Relaxed structures from a DFT study of an adatom of Pd on free-standing monolayer PdS2 (pentagonal)

They can include metastable forms and reference structures, such as a clean host or a free molecule. Learned potentials proposed many of the starting structures, and made any amorphous part.

A slab (Pd25S48, charge -1, net moment 1 μB), relaxed in HSE06:
73
Lattice="16.2796 11.0471 0 -16.2796 11.0471 0 0 0 17" pbc="T T F"
S -2.749 4.017 7.21
S -6.59 6.77 7.264
S -1.132 6.775 7.254
S -2.735 9.545 7.266
S 2.708 9.497 7.304
S -1.142 12.307 7.333
S 4.287 12.268 7.333
S 8.1 15.029 7.293
S -1.208 1.267 7.372
S 4.283 6.713 7.396
S -8.179 9.522 7.355
S 8.143 9.494 7.393
S 9.708 12.249 7.37
S -6.584 12.298 7.365
S -8.161 15.037 7.438
S 2.697 15.034 7.396
S 2.656 3.925 7.532
S 9.725 6.752 7.456
S -12.075 12.246 7.531
S -2.705 15.096 7.48
S 4.264 17.808 7.525
S -1.099 17.869 7.719
S -13.617 9.452 7.809
S 13.732 9.547 7.794
Pd -0.633 3.436 7.902
Pd -3.294 6.163 7.854
Pd -6.011 8.916 7.915
Pd -0.59 8.921 7.894
Pd 2.138 11.649 7.946
Pd -3.29 11.682 7.949
Pd 10.257 14.437 7.907
Pd -8.712 6.134 7.962
Pd 2.12 6.129 8.01
Pd 4.844 8.884 7.98
Pd -8.725 11.666 8.028
Pd 7.557 11.654 7.976
Pd -6.004 14.434 8.046
Pd 4.852 14.411 7.992
Pd 4.819 3.355 8.121
Pd 7.561 6.138 8.06
Pd 10.287 8.911 8.083
Pd 12.947 11.703 8.062
Pd -0.568 14.423 8.067
Pd -11.417 8.886 8.188
Pd 2.156 17.138 8.207
Pd -3.273 17.218 8.198
S -3.868 2.835 8.522
S -5.435 5.545 8.49
S -3.856 8.309 8.513
Pd -14.133 11.59 8.461
S -0.051 5.573 8.569
S 1.547 8.297 8.551
S 5.404 11.042 8.595
S -5.435 11.053 8.576
S -0.017 11.053 8.56
S 1.589 13.777 8.632
S 7.007 13.81 8.583
S 5.407 5.524 8.685
S -9.231 8.278 8.654
S 6.987 8.296 8.651
S -10.849 11.061 8.738
S 10.802 11.076 8.704
S -9.286 13.806 8.692
S -3.854 13.812 8.656
S 5.452 16.542 8.672
S -5.447 16.575 8.724
Pd -0.447 19.903 8.665
S 1.436 2.765 8.8
S 0.009 16.511 8.846
S -3.871 19.363 8.843
S 1.693 19.195 9.116
Pd -1.127 1.263 9.727
S 0.443 21.758 9.79

A slab (Pd25S48, charge -2), relaxed in r2SCAN+rVV10:
73
Lattice="16.2222 11.0517 0 -16.2222 11.0517 0 0 0 17" pbc="T T F"
S -1.475 1.535 6.651
S -2.853 4.142 7.227
S -1.133 6.831 7.583
S -6.621 6.826 7.673
S 9.639 12.274 7.658
S 7.982 15.067 7.724
Pd -0.751 3.425 7.827
S 2.646 3.905 7.825
S 4.249 6.725 7.834
S 8.1 9.507 7.788
S -2.734 9.601 7.794
S 9.711 6.766 7.905
S -8.18 9.545 7.913
S 2.666 9.512 7.871
S -6.545 12.32 7.916
S -8.116 15.047 7.918
S 13.962 9.708 8.05
S -11.999 12.208 7.98
S -1.113 12.329 8.022
S 4.246 12.286 7.969
Pd -3.303 6.212 8.14
Pd 12.889 11.774 8.1
S -2.654 15.11 8.148
Pd 10.186 14.474 8.163
S 2.661 15.038 8.181
S 4.234 17.801 8.259
Pd 2.074 6.088 8.387
Pd -6 8.938 8.419
Pd -0.599 8.915 8.42
Pd 10.282 8.948 8.427
Pd 15.57 11.416 8.385
Pd 7.533 11.663 8.423
S -1.036 17.865 8.411
Pd 4.788 3.346 8.547
Pd 7.536 6.148 8.509
Pd -8.693 6.152 8.506
Pd 4.817 8.883 8.485
S -13.565 9.411 8.504
S -3.841 2.897 8.602
Pd 2.116 11.633 8.639
Pd -8.69 11.689 8.587
Pd -3.28 11.705 8.575
Pd -5.968 14.465 8.603
Pd 4.839 14.406 8.669
S -5.422 5.544 8.811
S -0.129 5.468 8.821
Pd -0.55 14.42 8.836
Pd -3.235 17.259 8.759
S 1.29 2.719 8.941
Pd -11.357 8.885 8.867
Pd -14.054 11.598 8.932
S -3.845 8.296 8.998
S 10.853 11.133 8.951
Pd 2.149 17.142 9.026
S 5.366 5.517 9.126
S 1.518 8.222 9.068
S 6.984 8.303 9.101
S 7.036 13.807 9.113
S -0.039 11.005 9.245
S 5.414 11.022 9.163
S -5.434 11.053 9.161
S -9.261 13.843 9.204
S -5.429 16.632 9.248
S -3.801 19.465 9.162
S -9.151 8.289 9.285
S -10.813 11.09 9.314
S -3.847 13.831 9.315
Pd -0.426 19.894 9.293
S 1.596 13.74 9.433
S 5.472 16.53 9.364
S -0.015 16.512 9.659
S 1.705 19.227 9.915
S -15.818 10.903 10.349

A slab (Pd25S48, charge -2), relaxed in r2SCAN+rVV10:
73
Lattice="16.2222 11.0517 0 -16.2222 11.0517 0 0 0 17" pbc="T T F"
S -1.391 1.33 6.624
S -2.837 4.095 6.866
S -1.134 6.807 7.084
S -6.613 6.802 7.248
S -2.741 9.583 7.246
S 2.691 9.511 7.344
S 8.017 15.042 7.336
S 2.667 3.923 7.39
S 4.277 6.731 7.378
S -8.182 9.537 7.434
S 9.68 12.247 7.377
S -6.56 12.321 7.432
S -1.12 12.324 7.412
Pd -0.712 3.427 7.5
S 9.711 6.773 7.538
S 8.118 9.504 7.464
S -11.977 12.223 7.539
S 4.275 12.285 7.464
S -8.13 15.047 7.501
S 2.676 15.04 7.584
S -2.676 15.112 7.577
Pd -3.302 6.196 7.698
S 4.235 17.804 7.681
S -13.61 9.39 7.838
S 13.767 9.559 7.84
Pd 10.209 14.453 7.831
S -1.043 17.855 7.806
Pd 2.096 6.098 7.899
Pd -6.001 8.93 7.946
Pd -0.598 8.915 7.866
Pd 12.932 11.737 7.867
Pd -8.697 6.143 8.05
Pd 4.821 8.887 8.042
Pd -3.275 11.697 8.011
Pd 4.797 3.351 8.114
Pd 7.534 6.144 8.121
Pd 10.28 8.936 8.148
Pd 2.125 11.64 8.07
Pd -8.692 11.676 8.129
Pd 7.541 11.658 8.069
Pd -5.975 14.451 8.137
Pd -14.096 11.619 8.158
Pd -0.554 14.422 8.219
Pd 4.837 14.414 8.162
S -3.815 2.874 8.268
S -0.091 5.481 8.343
Pd -11.382 8.884 8.298
Pd -3.238 17.235 8.28
S -5.41 5.549 8.416
Pd 2.14 17.146 8.418
S 1.197 2.591 8.531
S 1.517 8.244 8.54
S -3.831 8.306 8.499
Pd -0.398 0.652 8.593
S -0.037 11.018 8.646
S -5.418 11.053 8.649
S 5.359 5.519 8.699
S 6.961 8.292 8.733
S 5.391 11.035 8.722
S 10.838 11.124 8.731
S 7.011 13.813 8.707
S -9.19 8.286 8.785
S -10.819 11.064 8.847
S -9.264 13.823 8.782
S -3.829 13.819 8.768
S 1.588 13.753 8.827
S 5.439 16.548 8.85
S -5.416 16.596 8.83
S -3.823 19.405 8.905
Pd -0.444 19.84 8.927
S -0.013 16.512 9.036
S 1.734 19.242 9.339
S 0.188 21.556 10.376

A slab (Pd25S48, charge -2, net moment 2 μB), relaxed in r2SCAN+rVV10:
73
Lattice="16.2222 11.0517 0 -16.2222 11.0517 0 0 0 17" pbc="T T F"
S -1.496 1.449 6.622
S -2.867 4.138 7.115
S -1.144 6.825 7.412
S -6.632 6.832 7.612
S 9.65 12.272 7.603
Pd -0.744 3.421 7.71
S 4.263 6.705 7.732
S 2.688 9.499 7.707
S -2.75 9.614 7.663
S 7.98 15.067 7.65
S 2.642 3.867 7.762
S 8.114 9.494 7.75
S 4.269 12.288 7.824
S 9.713 6.778 7.897
S -8.2 9.552 7.881
S -6.566 12.331 7.895
S -1.121 12.337 7.868
S -8.138 15.046 7.89
Pd -3.319 6.217 8.013
S -12.004 12.187 8.034
S 13.841 9.631 8.118
Pd 12.914 11.764 8.053
Pd 10.189 14.475 8.092
S 2.676 15.047 8.051
S -2.676 15.134 8.061
Pd -0.601 8.917 8.239
S 4.258 17.796 8.195
Pd 2.076 6.067 8.256
Pd -6.006 8.944 8.349
S -1.019 17.874 8.32
Pd 4.823 8.874 8.374
Pd 10.288 8.964 8.43
Pd 7.541 11.654 8.35
Pd -0.588 0.596 8.498
S -3.834 2.897 8.496
Pd 4.779 3.331 8.532
Pd -8.688 6.146 8.457
Pd 7.534 6.148 8.481
S -13.553 9.401 8.469
Pd 2.129 11.624 8.465
Pd -3.287 11.721 8.461
Pd -8.697 11.69 8.588
Pd 4.846 14.403 8.566
Pd -5.98 14.474 8.569
S -0.142 5.474 8.655
S -5.423 5.554 8.738
Pd -0.554 14.43 8.696
Pd -3.233 17.28 8.709
Pd -11.348 8.871 8.845
S 1.238 2.676 8.861
S 1.518 8.217 8.883
S -3.839 8.302 8.871
S 10.837 11.161 8.936
Pd -14.077 11.584 8.93
Pd 2.162 17.127 8.932
S 5.406 11.02 9.04
S 7.037 13.799 9.035
S 5.354 5.519 9.065
S 6.976 8.304 9.061
S -0.04 11.01 9.064
S -5.428 11.055 9.103
S -9.269 13.849 9.201
S -3.847 13.842 9.225
S -5.421 16.639 9.228
S -3.801 19.478 9.204
S -9.139 8.276 9.263
S -10.803 11.07 9.347
S 1.595 13.73 9.259
S 5.476 16.515 9.306
Pd -0.408 19.919 9.275
S -0.014 16.511 9.546
S 1.719 19.198 9.849
S -15.873 10.836 10.378

A slab (Pd25S48, charge -2), relaxed in r2SCAN+rVV10:
73
Lattice="16.2222 11.0517 0 -16.2222 11.0517 0 0 0 17" pbc="T T F"
S -1.255 1.304 7.136
S -2.816 4.067 7.462
S 4.292 6.75 7.533
S -1.166 6.839 7.471
S 2.681 3.939 7.58
S 9.69 6.727 7.584
S 8.086 9.538 7.604
S 2.684 9.564 7.611
S 13.699 9.495 7.732
S -2.761 9.567 7.722
S 9.663 12.305 7.723
S -8.137 15.005 7.683
Pd -0.626 3.465 7.832
S -12.018 12.211 7.844
S -6.558 12.257 7.804
S -1.125 12.315 7.781
S 4.278 12.321 7.806
S -2.677 15.069 7.824
S -6.547 6.748 7.961
S -8.156 9.486 7.972
Pd 12.871 11.638 7.995
S 2.683 15.08 7.982
S 8.097 15.065 7.954
S -1.055 17.86 8.017
Pd 2.123 6.138 8.121
Pd 7.531 6.127 8.234
Pd -0.588 8.934 8.242
Pd 4.82 8.896 8.247
Pd 10.246 8.897 8.214
S -13.581 9.447 8.241
S 4.261 17.813 8.173
Pd 4.793 3.358 8.334
Pd -3.263 6.185 8.278
Pd -3.279 11.702 8.422
Pd 2.128 11.673 8.406
Pd 7.531 11.66 8.373
Pd -5.986 14.433 8.371
Pd -3.255 17.218 8.417
Pd -5.976 8.912 8.535
Pd -8.705 11.666 8.502
Pd -0.562 14.431 8.535
Pd 10.309 14.412 8.469
Pd 4.836 14.423 8.591
S -0.039 5.54 8.661
Pd -8.672 6.136 8.686
Pd -14.15 11.636 8.651
S 1.383 2.788 8.802
S 1.56 8.265 8.815
Pd -11.392 8.904 8.773
Pd 2.119 17.179 8.788
Pd -0.52 19.989 8.846
S -3.611 2.73 8.895
S 5.366 5.54 8.864
S 6.977 8.28 8.86
S 10.823 11.016 8.868
S -5.444 16.609 8.934
S -3.822 19.391 8.924
S -0.021 11.034 9.019
S 5.381 11.01 9.011
S -9.272 13.847 9.018
S -5.313 5.507 9.119
S -3.783 8.312 9.057
S -5.414 11.081 9.103
S -3.843 13.85 9.074
S -10.853 11.117 9.216
S 1.573 13.777 9.19
S 6.995 13.771 9.162
S -9.213 8.303 9.34
S -0.058 16.546 9.321
S 5.419 16.54 9.372
Pd -1.435 1.501 9.539
S 1.573 19.293 9.584
S -16.047 10.952 9.864

A slab (Pd25S48, charge +2), relaxed in HSE06:
73
Lattice="16.2796 11.0471 0 -16.2796 11.0471 0 0 0 17" pbc="T T F"
S 13.505 9.495 7.335
S -1.12 17.655 7.412
S -1.143 1.287 7.482
S -2.694 4.039 7.528
S 9.654 12.304 7.473
S 2.71 15.003 7.515
S 8.109 15.061 7.538
S 4.33 17.804 7.522
S -6.577 6.793 7.606
S -13.544 9.589 7.617
S 4.289 12.24 7.6
S -1.131 6.771 7.682
S -2.733 9.521 7.709
S 2.703 9.478 7.717
S 8.11 9.474 7.702
S -8.162 9.553 7.724
S -1.155 12.245 7.675
S -2.781 15.006 7.705
S 2.7 3.974 7.849
S 4.282 6.733 7.825
S 9.721 6.753 7.813
S -6.581 12.299 7.845
Pd -0.536 19.846 7.8
S -12.029 12.287 7.877
S -8.168 15.027 7.872
Pd 12.946 11.711 7.967
Pd 10.263 14.45 8.122
Pd 2.17 17.17 8.094
Pd -8.722 6.152 8.22
Pd -3.299 6.156 8.241
Pd 7.553 11.667 8.22
Pd -0.585 14.409 8.231
Pd 4.851 14.415 8.175
Pd -0.581 3.396 8.262
Pd -11.43 8.895 8.275
Pd -6.012 8.916 8.335
Pd -0.579 8.913 8.346
Pd 10.276 8.947 8.333
Pd 2.14 11.653 8.267
Pd -3.252 17.19 8.287
Pd 2.118 6.134 8.426
Pd 4.852 8.903 8.383
Pd -3.296 11.663 8.372
Pd 4.836 3.377 8.52
Pd 7.566 6.142 8.464
Pd -14.185 11.666 8.458
Pd -8.734 11.676 8.454
Pd -6.002 14.44 8.48
S -3.851 2.783 8.714
S 16.098 10.945 8.684
S 10.821 11.155 8.744
S 0.03 16.568 8.744
S 1.538 19.307 8.663
S -3.788 19.412 8.745
S -5.46 5.533 8.829
S 1.582 13.825 8.819
S 7.001 13.831 8.808
S 5.402 16.571 8.808
S -9.291 8.278 8.924
S -3.861 8.281 8.945
S 5.413 11.083 8.916
S -0.062 5.534 8.975
S 1.564 8.304 9.009
S 7.006 8.317 9.038
S -0.004 11.069 8.952
S -3.839 13.815 9.04
S 1.52 2.781 9.084
S 5.414 5.542 9.103
S -10.884 11.008 9.055
S -5.433 11.044 9.05
S -9.286 13.815 9.146
S -5.382 16.614 9.055
Pd 14.161 9.847 9.665

A slab (Pd25S48, charge +1, net moment 1 μB), relaxed in HSE06:
73
Lattice="16.2796 11.0471 0 -16.2796 11.0471 0 0 0 17" pbc="T T F"
S -6.577 6.741 7.147
S -1.142 1.24 7.235
S -2.726 4.002 7.17
S 2.706 4.004 7.182
S -1.133 6.774 7.156
S 4.301 6.759 7.224
S -8.163 9.51 7.175
S -2.727 9.536 7.168
S 2.706 9.529 7.218
S -11.985 12.272 7.194
S -6.57 12.272 7.232
S 8.123 15.005 7.23
S 4.276 17.784 7.225
S -13.577 9.516 7.254
S -1.15 12.325 7.298
S 4.293 12.273 7.253
S -8.155 15.04 7.349
S 2.682 15.045 7.283
S 8.178 9.483 7.405
S 9.739 12.225 7.377
S -2.769 15.091 7.488
S 9.737 6.719 7.589
S 13.559 9.52 7.63
S -1.255 17.819 7.618
Pd -0.573 3.399 7.813
Pd -8.717 6.127 7.812
Pd -3.285 6.158 7.774
Pd 2.138 6.156 7.81
Pd -11.424 8.897 7.833
Pd -6.009 8.892 7.78
Pd -0.581 8.918 7.809
Pd -8.723 11.652 7.84
Pd 4.84 3.376 7.852
Pd 4.845 8.908 7.891
Pd -14.127 11.685 7.856
Pd -3.296 11.662 7.884
Pd 2.136 11.67 7.874
Pd 13.012 11.721 7.943
Pd 4.845 14.426 7.881
Pd 10.28 14.425 7.862
Pd 2.139 17.194 7.93
Pd 7.545 6.126 8.013
Pd 7.572 11.647 7.956
Pd -6.028 14.381 8.002
Pd -0.593 14.447 8.013
Pd -0.527 19.977 8.012
Pd 10.25 8.856 8.275
S 1.58 2.799 8.448
S -5.438 5.545 8.404
S -0.017 5.556 8.42
S -9.269 8.279 8.431
S -3.853 8.301 8.412
S 1.566 8.301 8.449
Pd -3.378 17.141 8.39
S 0.013 0.056 8.51
S -3.839 2.841 8.493
S 5.367 5.525 8.522
S -10.872 11.049 8.463
S -5.455 11.019 8.455
S -0.016 11.053 8.488
S 5.398 11.06 8.538
S -9.311 13.782 8.523
S 1.578 13.813 8.536
S 6.998 13.812 8.502
S 5.418 16.584 8.489
S 6.967 8.285 8.594
S -3.879 13.76 8.643
S 1.636 19.356 8.568
S 10.877 11.08 8.694
S 0.021 16.577 8.681
S -5.541 16.453 8.853
S -4.226 19.038 9.465
Pd 13.598 9.49 9.853

A slab (Pd25S48, charge +1, net moment 1 μB), relaxed in HSE06:
73
Lattice="16.2796 11.0471 0 -16.2796 11.0471 0 0 0 17" pbc="T T F"
S 13.51 9.495 7.234
S -1.138 17.707 7.333
S -1.128 1.26 7.411
S -2.698 4.022 7.436
S 9.668 12.291 7.409
S 2.708 15.019 7.439
S -6.576 6.783 7.507
S -13.555 9.566 7.533
S -1.153 12.258 7.545
S 4.29 12.252 7.507
S 8.112 15.053 7.455
S 4.312 17.81 7.459
S -1.128 6.763 7.555
S -8.16 9.544 7.608
S -2.73 9.52 7.571
S 2.709 9.49 7.591
S 8.122 9.483 7.601
S -2.766 15.021 7.567
S 2.706 3.978 7.701
S 4.29 6.736 7.683
S 9.72 6.748 7.693
S -12.021 12.284 7.732
S -6.581 12.298 7.696
S -8.161 15.033 7.736
Pd -0.562 19.89 7.826
Pd 12.968 11.69 7.912
Pd 10.267 14.44 8.042
Pd 2.151 17.179 8.031
Pd -8.721 6.149 8.128
Pd -3.292 6.149 8.128
Pd 7.556 11.668 8.136
Pd -0.584 14.419 8.119
Pd 4.849 14.421 8.095
Pd -0.58 3.388 8.155
Pd -11.432 8.9 8.189
Pd -6.007 8.913 8.209
Pd -0.577 8.911 8.206
Pd 10.283 8.934 8.22
Pd -3.292 11.665 8.229
Pd 2.14 11.659 8.156
Pd -3.26 17.194 8.179
Pd 2.127 6.138 8.283
Pd 7.567 6.144 8.341
Pd 4.854 8.905 8.257
Pd -14.177 11.667 8.301
Pd -8.729 11.673 8.317
Pd -5.997 14.439 8.336
Pd 4.843 3.38 8.369
S -3.851 2.768 8.632
S 1.529 19.316 8.629
S -5.448 5.527 8.727
S 16.144 10.977 8.678
S 10.843 11.125 8.666
S 1.575 13.828 8.724
S 7 13.829 8.728
S 0.003 16.583 8.661
S 5.405 16.574 8.73
S -3.781 19.415 8.693
S -0.046 5.533 8.844
S -9.288 8.279 8.822
S -3.855 8.283 8.813
S -0.007 11.068 8.817
S 5.413 11.08 8.814
S 1.529 2.774 8.931
S 1.564 8.303 8.867
S 7.004 8.315 8.917
S -10.878 11.022 8.933
S -5.429 11.046 8.902
S -3.833 13.819 8.892
S -5.386 16.603 8.936
S 5.414 5.542 8.97
S -9.284 13.814 8.999
Pd 14.081 9.844 9.766

A slab (Pd25S48), relaxed in HSE06:
73
Lattice="16.2796 11.0471 0 -16.2796 11.0471 0 0 0 17" pbc="T T F"
S 4.281 6.72 7.238
S -6.579 6.761 7.219
S -1.147 6.761 7.209
S -2.738 9.528 7.18
S 2.703 9.503 7.159
S 8.133 9.5 7.235
S -6.584 12.283 7.241
S -1.149 12.296 7.188
S 4.288 12.275 7.183
S 2.699 15.039 7.239
S 8.116 15.034 7.227
S -2.729 4.001 7.258
S 9.721 6.75 7.285
S -8.172 9.517 7.262
S 9.706 12.274 7.268
S -8.165 15.032 7.277
S -2.72 15.081 7.3
S 2.669 3.945 7.389
S -12.057 12.246 7.418
S 4.28 17.806 7.366
S -1.109 17.857 7.502
S -1.149 1.233 7.619
S -13.608 9.486 7.612
S 13.663 9.523 7.621
Pd -3.299 6.158 7.848
Pd -6.009 8.914 7.847
Pd -0.587 8.919 7.8
Pd 4.843 8.89 7.825
Pd -3.293 11.678 7.83
Pd 2.138 11.657 7.796
Pd 7.552 11.657 7.846
Pd -8.714 6.135 7.883
Pd 2.129 6.144 7.891
Pd 7.56 6.139 7.894
Pd 10.268 8.902 7.934
Pd -8.722 11.667 7.916
Pd -6.009 14.428 7.891
Pd -0.576 14.424 7.892
Pd 4.849 14.416 7.858
Pd 10.256 14.443 7.885
Pd -0.603 3.432 7.958
Pd 4.832 3.364 7.977
Pd -11.42 8.891 8.044
Pd 12.938 11.685 8.016
Pd 2.155 17.146 8.02
Pd -3.283 17.205 8.018
Pd -14.12 11.622 8.31
S 1.565 8.315 8.435
S 5.398 11.045 8.448
S -0.015 11.062 8.426
Pd -0.498 19.902 8.408
S -3.882 2.809 8.533
S 5.41 5.535 8.529
S -5.45 5.555 8.486
S -0.027 5.595 8.523
S -3.854 8.316 8.458
S 6.986 8.297 8.493
S -5.437 11.062 8.478
S -3.856 13.816 8.506
S 1.58 13.787 8.473
S 6.993 13.804 8.482
S -9.245 8.282 8.553
S -10.844 11.055 8.63
S 10.779 11.061 8.579
S -9.277 13.818 8.556
S 0.006 16.521 8.648
S 5.436 16.547 8.551
S -5.452 16.571 8.555
S 1.53 2.803 8.722
S -3.9 19.332 8.701
S 1.664 19.218 8.881
S 0.348 21.802 9.483
Pd -1.2 1.211 9.841

A slab (Pd25S48), relaxed in HSE06:
73
Lattice="16.2796 11.0471 0 -16.2796 11.0471 0 0 0 17" pbc="T T F"
S -1.132 1.247 7.248
S -2.716 4.01 7.189
S 2.719 4.009 7.199
S -6.568 6.755 7.154
S -1.125 6.78 7.162
S 4.311 6.767 7.243
S -8.151 9.525 7.19
S -2.715 9.55 7.188
S 2.721 9.536 7.226
S -11.977 12.28 7.222
S 8.134 15.019 7.23
S 4.282 17.796 7.246
S -13.569 9.52 7.275
S -6.56 12.288 7.25
S -1.144 12.333 7.311
S 4.3 12.285 7.271
S 2.694 15.048 7.296
S 8.197 9.495 7.404
S 9.749 12.241 7.375
S -8.14 15.053 7.368
S -2.753 15.106 7.522
S 9.747 6.734 7.612
S 13.568 9.527 7.622
S -1.246 17.818 7.641
Pd -0.563 3.406 7.829
Pd -8.706 6.14 7.825
Pd -3.275 6.167 7.785
Pd 2.148 6.163 7.824
Pd -6 8.906 7.798
Pd -0.57 8.927 7.82
Pd 4.851 3.384 7.872
Pd -11.414 8.906 7.854
Pd 4.859 8.917 7.899
Pd -14.118 11.692 7.879
Pd -8.711 11.666 7.865
Pd -3.287 11.673 7.904
Pd 2.146 11.677 7.888
Pd 13.02 11.727 7.948
Pd 4.856 14.436 7.895
Pd 10.288 14.44 7.876
Pd 7.557 6.14 8.036
Pd 7.585 11.66 7.963
Pd -6.018 14.395 8.032
Pd -0.579 14.454 8.036
Pd 2.148 17.199 7.951
Pd -0.521 19.983 8.028
Pd 10.256 8.873 8.304
S -5.426 5.562 8.423
S -0.007 5.565 8.435
S -3.846 8.308 8.421
Pd -3.367 17.152 8.423
S 0.021 0.062 8.53
S -3.835 2.845 8.505
S 1.587 2.807 8.469
S 5.381 5.533 8.538
S -9.26 8.294 8.454
S 1.576 8.309 8.46
S -5.443 11.034 8.483
S -10.857 11.054 8.484
S -0.004 11.061 8.507
S 5.416 11.066 8.543
S 7.008 13.829 8.519
S 5.433 16.591 8.498
S 6.98 8.305 8.616
S -9.302 13.798 8.552
S 1.591 13.817 8.565
S 1.639 19.36 8.593
S 10.886 11.102 8.711
S -3.87 13.769 8.666
S 0.038 16.581 8.721
S -5.53 16.469 8.89
S -4.215 19.056 9.486
Pd 13.609 9.514 9.846

A slab (Pd25S48), relaxed in HSE06:
73
Lattice="16.2796 11.0471 0 -16.2796 11.0471 0 0 0 17" pbc="T T F"
S -1.142 1.242 7.241
S -2.726 4.004 7.192
S 2.709 4.003 7.199
S -6.577 6.747 7.162
S -1.135 6.774 7.168
S 4.301 6.762 7.248
S -8.16 9.517 7.192
S -2.723 9.542 7.193
S 2.713 9.53 7.237
S -11.986 12.274 7.219
S 8.125 15.011 7.243
S 4.275 17.788 7.248
S -13.576 9.513 7.27
S -6.568 12.281 7.25
S -1.153 12.326 7.314
S 4.292 12.277 7.285
S 2.687 15.039 7.302
S 8.186 9.489 7.414
S 9.738 12.235 7.384
S -8.148 15.048 7.366
S -2.762 15.099 7.521
S 9.738 6.728 7.615
S 13.558 9.52 7.615
S -1.255 17.81 7.634
Pd -0.573 3.4 7.828
Pd -8.715 6.133 7.834
Pd -3.284 6.161 7.792
Pd 2.139 6.156 7.829
Pd -6.009 8.898 7.803
Pd -0.579 8.92 7.828
Pd 4.842 3.377 7.87
Pd -11.423 8.899 7.853
Pd 4.85 8.91 7.909
Pd -14.127 11.685 7.875
Pd -8.72 11.659 7.863
Pd -3.296 11.666 7.906
Pd 2.137 11.671 7.898
Pd 13.011 11.72 7.945
Pd 4.848 14.429 7.907
Pd 10.279 14.433 7.886
Pd 2.139 17.192 7.949
Pd 7.548 6.133 8.039
Pd 7.576 11.654 7.977
Pd -6.026 14.389 8.031
Pd -0.588 14.448 8.037
Pd -0.53 19.975 8.016
Pd 10.248 8.866 8.309
S -5.435 5.555 8.432
S -0.017 5.557 8.438
S -3.855 8.302 8.428
Pd -3.375 17.146 8.421
S 0.01 0.054 8.521
S -3.842 2.837 8.508
S 1.578 2.799 8.467
S 5.372 5.525 8.539
S -9.269 8.288 8.458
S 1.566 8.301 8.468
S -10.866 11.049 8.482
S -5.452 11.028 8.485
S -0.014 11.055 8.514
S -9.31 13.791 8.549
S 6.999 13.823 8.534
S 5.424 16.586 8.507
S 6.971 8.297 8.624
S 5.407 11.058 8.557
S 1.58 13.812 8.571
S 1.629 19.353 8.586
S 10.879 11.095 8.716
S -3.879 13.763 8.665
S 0.028 16.576 8.717
S -5.538 16.463 8.891
S -4.222 19.05 9.488
Pd 13.606 9.507 9.838

A slab (Pd25S48, charge -1, net moment 1 μB), relaxed in HSE06:
73
Lattice="16.2796 11.0471 0 -16.2796 11.0471 0 0 0 17" pbc="T T F"
S -1.579 1.515 6.712
S -2.859 4.133 7.249
S -1.154 6.816 7.561
S -6.647 6.814 7.704
S 9.671 12.257 7.706
Pd -0.752 3.433 7.828
S 2.649 3.881 7.842
S 4.263 6.708 7.825
S 2.695 9.494 7.809
S 8.14 9.495 7.832
S -2.744 9.582 7.752
S 8.029 15.05 7.753
S 9.728 6.771 7.909
S -8.196 9.532 7.926
S -6.584 12.311 7.908
S -1.133 12.311 7.901
S 4.271 12.271 7.905
S -8.154 15.036 7.915
S -12.033 12.193 8.012
S -2.682 15.099 8.027
Pd -3.32 6.204 8.137
S 13.839 9.598 8.062
Pd 12.929 11.755 8.082
S 2.694 15.028 8.052
Pd 10.224 14.459 8.183
S 4.273 17.788 8.205
S -1.047 17.854 8.232
Pd -0.601 8.911 8.343
Pd 2.081 6.076 8.353
Pd -6.017 8.931 8.412
S -13.576 9.401 8.429
Pd 7.557 11.648 8.43
Pd -0.584 0.611 8.497
Pd 4.802 3.332 8.545
Pd -8.721 6.14 8.509
Pd 7.559 6.14 8.505
Pd 4.835 8.872 8.452
Pd 10.315 8.949 8.462
Pd 2.128 11.629 8.521
Pd -3.29 11.699 8.489
S -3.864 2.879 8.58
Pd -8.719 11.68 8.584
Pd 4.855 14.397 8.602
Pd -5.997 14.456 8.558
Pd -0.562 14.416 8.665
Pd -3.243 17.252 8.651
S -5.434 5.54 8.809
S -0.115 5.473 8.773
Pd -11.386 8.87 8.831
S 1.281 2.684 8.936
Pd -14.094 11.573 8.92
Pd 2.158 17.124 8.873
S 1.52 8.228 8.98
S -3.856 8.3 8.959
S 10.872 11.134 8.996
S 5.389 5.509 9.099
S 6.992 8.292 9.095
S -0.029 11.016 9.107
S 5.421 11.016 9.105
S -5.433 11.057 9.107
S 7.034 13.795 9.09
S -9.303 13.834 9.179
S -3.856 13.835 9.2
S -5.424 16.62 9.182
S -3.809 19.447 9.16
Pd -0.411 19.894 9.175
S -9.191 8.278 9.263
S -10.835 11.072 9.306
S 1.581 13.746 9.258
S 5.484 16.514 9.312
S -0.009 16.512 9.446
S 1.695 19.195 9.759
S -15.867 10.768 10.288
